Relaxed structures from a DFT study of gaseous ScFCl2; name: dichlorofluoroscandium

They can include metastable forms and fragments. An ion may have rearranged or come apart. Learned potentials proposed many of the starting structures.

The neutral form of ScFCl2 (2 Cl, 1 F and 1 Sc atoms, singlet), relaxed in ωB97X-D3(BJ):
4
pbc="F F F"
Sc 0.041 -0.056 -0.067
F 0.816 -1.13 -1.316
Cl 0.158 2.209 -0.327
Cl -1.015 -1.023 1.71

The cation of ScFCl2 (2 Cl, 1 F and 1 Sc atoms, charge +1, doublet), relaxed in ωB97X-D3(BJ):
4
pbc="F F F"
Sc -0.141 -0.737 -0.221
F 1.492 -1.274 -0.618
Cl -0.52 0.597 1.667
Cl -0.831 1.414 -0.828

The anion of ScFCl2 (2 Cl, 1 F and 1 Sc atoms, charge -1, doublet), relaxed in ωB97X-D3(BJ):
4
pbc="F F F"
Sc 0.038 -0.058 -0.071
F 0.727 -1.155 -1.47
Cl 0.216 2.337 -0.295
Cl -0.981 -1.124 1.836

The neutral form of ScFCl (1 Cl, 1 F and 1 Sc atoms, doublet), relaxed in ωB97X-D3(BJ):
3
pbc="F F F"
Sc -0.075 -0.041 0.575
F 1.765 -0.19 0.475
Cl -1.691 0.232 -1.05

The cation of ScFCl (1 Cl, 1 F and 1 Sc atoms, charge +1, singlet), relaxed in ωB97X-D3(BJ):
3
pbc="F F F"
Sc -0.124 -0.072 0.686
F 1.596 -0.15 0.323
Cl -1.472 0.222 -1.009

The anion of ScFCl (1 Cl, 1 F and 1 Sc atoms, charge -1, singlet), relaxed in ωB97X-D3(BJ):
3
pbc="F F F"
Sc -0.097 -0.024 0.687
F 1.758 -0.189 0.41
Cl -1.661 0.214 -1.096
